Relaxed structures: CuAu(101) on Sb2O3(100) (valentinite structure)

The metal film is strained to fit the substrate, and the learned potential PET-MAD placed it. DFT then relaxed the substrate's upper half and the film's two nearest planes, with the rest of the film rigid.

The interface (40 Au, 40 Cu, 48 O and 32 Sb atoms), relaxed in r2SCAN+rVV10:
160
Lattice="0 5.3895 0 -24.7332 0 0 0 0 29.2207" pbc="T T F"
Sb -23.117 0.977 5.501
Sb -10.75 0.977 5.501
Sb -20.172 3.672 5.5
Sb -7.805 3.672 5.5
O -19.229 1.998 6.046
O -6.862 1.998 6.046
O -24.06 4.693 6.047
O -11.693 4.693 6.047
O -21.497 0.167 6.309
O -9.131 0.167 6.309
O -21.792 2.862 6.309
O -9.425 2.862 6.309
O -24.001 1.888 7.042
O -11.635 1.888 7.042
O -19.285 4.584 7.04
O -6.919 4.584 7.04
Sb -20.017 0.999 7.525
Sb -7.651 0.999 7.525
Sb -23.271 3.694 7.527
Sb -10.904 3.694 7.527
Sb -13.944 1.716 7.853
Sb -1.578 1.716 7.853
Sb -16.975 4.412 7.855
Sb -4.608 4.412 7.855
O -17.837 0.794 8.401
O -5.47 0.794 8.401
O -13.083 3.489 8.399
O -0.717 3.489 8.399
O -15.448 2.593 8.913
O -3.081 2.593 8.913
O -15.473 5.287 8.916
O -3.106 5.287 8.916
O -13.091 0.786 9.392
O -0.725 0.786 9.392
O -17.828 3.481 9.393
O -5.461 3.481 9.393
Sb -16.975 1.731 9.948
Sb -4.608 1.731 9.948
Sb -13.942 4.426 9.948
Sb -1.575 4.426 9.948
Sb -10.75 0.93 10.341
Sb -7.837 3.641 10.366
Sb -20.175 3.65 10.477
Sb -23.081 1.012 10.567
O -6.94 1.908 10.923
O -11.643 4.583 10.899
O -19.28 1.914 10.996
O -23.981 4.665 11.09
O -9.236 0.061 11.362
O -9.35 2.756 11.367
O -21.569 0.122 11.562
O -21.672 2.824 11.559
O -11.656 1.839 11.886
O -6.947 4.555 11.926
O -19.222 4.566 11.982
O -23.983 1.931 12.128
Sb -7.771 0.973 12.475
Sb -10.844 3.638 12.462
Sb -20.004 0.967 12.595
Sb -23.147 3.735 12.645
Sb -13.776 1.606 12.686
Sb -17.038 4.312 12.722
Sb -4.831 4.371 12.668
Sb -1.418 1.75 12.84
O -5.531 0.81 13.15
O -13.085 3.441 13.131
O -17.724 0.744 13.214
O -0.751 3.571 13.38
O -3.323 5.32 13.829
O -2.999 2.612 13.93
O -15.536 5.147 13.927
O -15.2 2.454 14.011
O -12.962 0.603 14.15
O -17.804 3.287 14.202
O -5.552 3.382 14.207
O -0.803 0.777 14.444
Sb -4.598 1.691 14.696
Sb -13.911 4.327 14.727
Sb -16.835 1.632 14.784
Sb -1.811 4.464 14.821
Cu -0.463 1.234 16.983
Au -22.738 0.182 17.065
Cu -10.425 0.244 17.135
Au -5.582 0.719 17.072
Cu -17.831 0.82 17.105
Au -12.864 1.304 17.131
Au -20.299 1.764 17.101
Cu -8.046 1.795 17.138
Cu -22.698 2.89 17.109
Au -10.429 2.907 17.059
Au -17.881 3.512 17.127
Au -0.372 3.891 17.137
Cu -12.883 3.992 17.104
Cu -20.357 4.485 17.137
Au -7.99 4.461 17.078
Au -2.971 2.187 17.232
Cu -15.432 2.353 17.227
Cu -5.503 3.477 17.154
Cu -3.034 4.9 17.187
Au -15.376 5.028 17.205
Cu -13.963 0.254 19.314
Au -1.6 0.264 19.26
Au -9.028 0.706 19.33
Cu -21.437 0.756 19.293
Cu -4.141 1.209 19.325
Cu -11.481 1.847 19.285
Au -23.892 1.858 19.255
Au -6.58 2.338 19.298
Cu -18.917 2.398 19.284
Au -13.968 2.935 19.313
Cu -1.6 2.974 19.321
Au -21.391 3.437 19.323
Cu -9.046 3.412 19.278
Au -4.085 3.913 19.328
Cu -16.484 3.952 19.31
Au -11.515 4.535 19.289
Cu -23.867 4.573 19.308
Cu -6.544 5.038 19.257
Au -18.949 5.108 19.289
Au -16.46 1.26 19.359
Cu -17.511 0.193 21.466
Au -5.144 0.193 21.466
Au -12.564 0.732 21.466
Cu -0.198 0.732 21.466
Au -19.984 1.271 21.466
Cu -7.618 1.271 21.466
Cu -15.038 1.81 21.466
Au -2.671 1.81 21.466
Cu -22.458 2.349 21.466
Au -10.091 2.349 21.466
Au -17.511 2.888 21.466
Cu -5.144 2.888 21.466
Cu -12.564 3.427 21.466
Au -0.198 3.427 21.466
Cu -19.984 3.966 21.466
Au -7.618 3.966 21.466
Au -15.038 4.505 21.466
Cu -2.671 4.505 21.466
Au -22.458 5.044 21.466
Cu -10.091 5.044 21.466
Cu -20.957 0.061 23.682
Au -8.591 0.061 23.682
Au -16.011 0.6 23.682
Cu -3.644 0.6 23.682
Au -23.431 1.139 23.682
Cu -11.064 1.139 23.682
Cu -18.484 1.678 23.682
Au -6.118 1.678 23.682
Au -13.537 2.217 23.682
Cu -1.171 2.217 23.682
Au -20.957 2.756 23.682
Cu -8.591 2.756 23.682
Cu -16.011 3.295 23.682
Au -3.644 3.295 23.682
Cu -23.431 3.833 23.682
Au -11.064 3.833 23.682
Au -18.484 4.372 23.682
Cu -6.117 4.372 23.682
Cu -13.537 4.911 23.682
Au -1.171 4.911 23.682

The strained film alone (40 Au and 40 Cu atoms), relaxed in r2SCAN+rVV10:
80
Lattice="0 5.3895 0 -24.7332 0 0 0 0 29.2207" pbc="T T F"
Au -22.86 0.262 17.117
Au -5.54 0.817 17.11
Au -12.968 1.333 17.109
Au -20.38 1.88 17.113
Au -3.066 2.432 17.1
Au -10.493 2.956 17.117
Au -17.903 3.479 17.108
Au -0.608 4.034 17.112
Au -8.012 4.579 17.118
Au -15.434 5.109 17.097
Cu -10.515 0.297 17.177
Cu -17.932 0.824 17.179
Cu -0.625 1.377 17.195
Cu -8.038 1.92 17.175
Cu -15.454 2.451 17.162
Cu -22.885 2.992 17.178
Cu -5.563 3.542 17.174
Cu -12.992 4.07 17.181
Cu -20.401 4.612 17.175
Cu -3.121 5.172 17.168
Cu -13.995 0.212 19.279
Au -1.631 0.207 19.323
Cu -21.406 0.756 19.283
Au -9.046 0.759 19.322
Au -16.464 1.296 19.316
Cu -4.098 1.302 19.278
Au -23.882 1.826 19.331
Cu -11.523 1.835 19.283
Cu -18.939 2.372 19.284
Au -6.573 2.382 19.323
Au -13.995 2.905 19.322
Cu -1.624 2.903 19.282
Au -21.412 3.448 19.322
Cu -9.048 3.458 19.285
Cu -16.464 3.996 19.28
Au -4.098 3.991 19.324
Cu -23.885 4.523 19.283
Au -11.519 4.527 19.326
Au -18.936 5.06 19.327
Cu -6.571 5.081 19.286
Cu -17.511 0.193 21.466
Au -5.144 0.193 21.466
Au -12.564 0.732 21.466
Cu -0.198 0.732 21.466
Au -19.984 1.271 21.466
Cu -7.618 1.271 21.466
Cu -15.038 1.81 21.466
Au -2.671 1.81 21.466
Cu -22.458 2.349 21.466
Au -10.091 2.349 21.466
Au -17.511 2.888 21.466
Cu -5.144 2.888 21.466
Cu -12.564 3.427 21.466
Au -0.198 3.427 21.466
Cu -19.984 3.966 21.466
Au -7.618 3.966 21.466
Au -15.038 4.505 21.466
Cu -2.671 4.505 21.466
Au -22.458 5.044 21.466
Cu -10.091 5.044 21.466
Cu -20.957 0.061 23.682
Au -8.591 0.061 23.682
Au -16.011 0.6 23.682
Cu -3.644 0.6 23.682
Au -23.431 1.139 23.682
Cu -11.064 1.139 23.682
Cu -18.484 1.678 23.682
Au -6.118 1.678 23.682
Au -13.537 2.217 23.682
Cu -1.171 2.217 23.682
Au -20.957 2.756 23.682
Cu -8.591 2.756 23.682
Cu -16.011 3.295 23.682
Au -3.644 3.295 23.682
Cu -23.431 3.833 23.682
Au -11.064 3.833 23.682
Au -18.484 4.372 23.682
Cu -6.117 4.372 23.682
Cu -13.537 4.911 23.682
Au -1.171 4.911 23.682

The substrate's slab alone (48 O and 32 Sb atoms), relaxed in r2SCAN+rVV10:
80
Lattice="0 5.3895 0 -24.7332 0 0 0 0 29.2207" pbc="T T F"
Sb -23.117 0.977 5.501
Sb -10.75 0.977 5.501
Sb -20.172 3.672 5.5
Sb -7.805 3.672 5.5
O -19.229 1.998 6.046
O -6.862 1.998 6.046
O -24.06 4.693 6.047
O -11.693 4.693 6.047
O -21.497 0.167 6.309
O -9.131 0.167 6.309
O -21.792 2.862 6.309
O -9.425 2.862 6.309
O -24.001 1.888 7.042
O -11.635 1.888 7.042
O -19.285 4.584 7.04
O -6.919 4.584 7.04
Sb -20.017 0.999 7.525
Sb -7.651 0.999 7.525
Sb -23.271 3.694 7.527
Sb -10.904 3.694 7.527
Sb -13.944 1.716 7.853
Sb -1.578 1.716 7.853
Sb -16.975 4.412 7.855
Sb -4.608 4.412 7.855
O -17.837 0.794 8.401
O -5.47 0.794 8.401
O -13.083 3.489 8.399
O -0.717 3.489 8.399
O -15.448 2.593 8.913
O -3.081 2.593 8.913
O -15.473 5.287 8.916
O -3.106 5.287 8.916
O -13.091 0.786 9.392
O -0.725 0.786 9.392
O -17.828 3.481 9.393
O -5.461 3.481 9.393
Sb -16.975 1.731 9.948
Sb -4.608 1.731 9.948
Sb -13.942 4.426 9.948
Sb -1.575 4.426 9.948
Sb -23.115 0.967 10.378
Sb -10.748 0.967 10.378
Sb -20.171 3.66 10.38
Sb -7.805 3.66 10.38
O -19.285 1.918 10.925
O -6.919 1.918 10.925
O -24.001 4.613 10.921
O -11.635 4.613 10.921
O -21.596 0.095 11.398
O -9.229 0.095 11.398
O -21.692 2.79 11.396
O -9.326 2.79 11.396
O -24.023 1.887 11.918
O -11.656 1.887 11.918
O -19.266 4.579 11.922
O -6.899 4.579 11.922
Sb -20.093 0.972 12.475
Sb -7.726 0.972 12.475
Sb -23.193 3.668 12.472
Sb -10.826 3.668 12.472
Sb -13.827 1.678 12.742
Sb -1.46 1.678 12.742
Sb -17.094 4.371 12.743
Sb -4.728 4.371 12.743
O -17.817 0.791 13.238
O -5.45 0.791 13.238
O -13.106 3.488 13.235
O -0.74 3.488 13.235
O -15.306 2.514 13.966
O -2.94 2.514 13.966
O -15.616 5.209 13.968
O -3.25 5.209 13.968
O -13.051 0.675 14.227
O -0.684 0.675 14.227
O -17.871 3.368 14.229
O -5.504 3.368 14.229
Sb -16.92 1.7 14.778
Sb -4.554 1.7 14.778
Sb -14 4.396 14.777
Sb -1.634 4.396 14.777

The strained film alone (40 Au and 40 Cu atoms), relaxed in r2SCAN+rVV10:
80
Lattice="0 5.3895 0 -24.7332 0 0 0 0 29.2207" pbc="T T F"
Au -22.559 0.085 16.824
Au -5.246 0.624 16.824
Au -12.666 1.163 16.824
Au -20.085 1.702 16.824
Au -2.772 2.241 16.824
Au -10.192 2.78 16.824
Au -17.612 3.319 16.824
Au -0.299 3.858 16.824
Au -7.719 4.397 16.824
Au -15.139 4.936 16.824
Cu -10.212 0.115 16.879
Cu -17.632 0.654 16.879
Cu -0.319 1.193 16.879
Cu -7.739 1.732 16.879
Cu -15.159 2.271 16.879
Cu -22.579 2.81 16.879
Cu -5.266 3.349 16.879
Cu -12.686 3.888 16.879
Cu -20.106 4.427 16.879
Cu -2.792 4.966 16.879
Cu -13.725 0.087 18.996
Au -1.36 0.086 19.036
Cu -21.145 0.626 18.996
Au -8.78 0.625 19.036
Au -16.2 1.164 19.036
Cu -3.832 1.165 18.996
Au -23.62 1.703 19.036
Cu -11.252 1.704 18.996
Cu -18.672 2.243 18.996
Au -6.307 2.242 19.036
Au -13.727 2.781 19.036
Cu -1.358 2.782 18.996
Au -21.147 3.32 19.036
Cu -8.778 3.321 18.996
Cu -16.198 3.86 18.996
Au -3.834 3.859 19.036
Cu -23.618 4.399 18.996
Au -11.254 4.398 19.036
Au -18.674 4.937 19.036
Cu -6.305 4.938 18.996
Cu -17.285 0.126 21.181
Au -4.919 0.126 21.181
Cu -24.705 0.665 21.181
Au -12.339 0.665 21.181
Au -19.759 1.204 21.181
Cu -7.392 1.204 21.181
Cu -14.812 1.743 21.181
Au -2.445 1.743 21.181
Cu -22.232 2.282 21.181
Au -9.865 2.282 21.181
Au -17.285 2.821 21.181
Cu -4.919 2.821 21.181
Au -24.705 3.36 21.181
Cu -12.339 3.36 21.181
Cu -19.758 3.899 21.181
Au -7.392 3.899 21.181
Au -14.812 4.438 21.181
Cu -2.445 4.438 21.181
Au -22.232 4.977 21.181
Cu -9.865 4.977 21.181
Au -15.785 0.533 23.397
Cu -3.418 0.533 23.397
Au -23.205 1.071 23.397
Cu -10.838 1.072 23.397
Cu -18.258 1.61 23.397
Au -5.892 1.61 23.397
Au -13.312 2.149 23.397
Cu -0.945 2.149 23.397
Au -20.732 2.688 23.397
Cu -8.365 2.688 23.397
Cu -15.785 3.227 23.397
Au -3.418 3.227 23.397
Cu -23.205 3.766 23.397
Au -10.838 3.766 23.397
Au -18.258 4.305 23.397
Cu -5.892 4.305 23.397
Cu -13.312 4.844 23.397
Au -0.945 4.844 23.397
Cu -20.732 5.383 23.397
Au -8.365 5.383 23.397
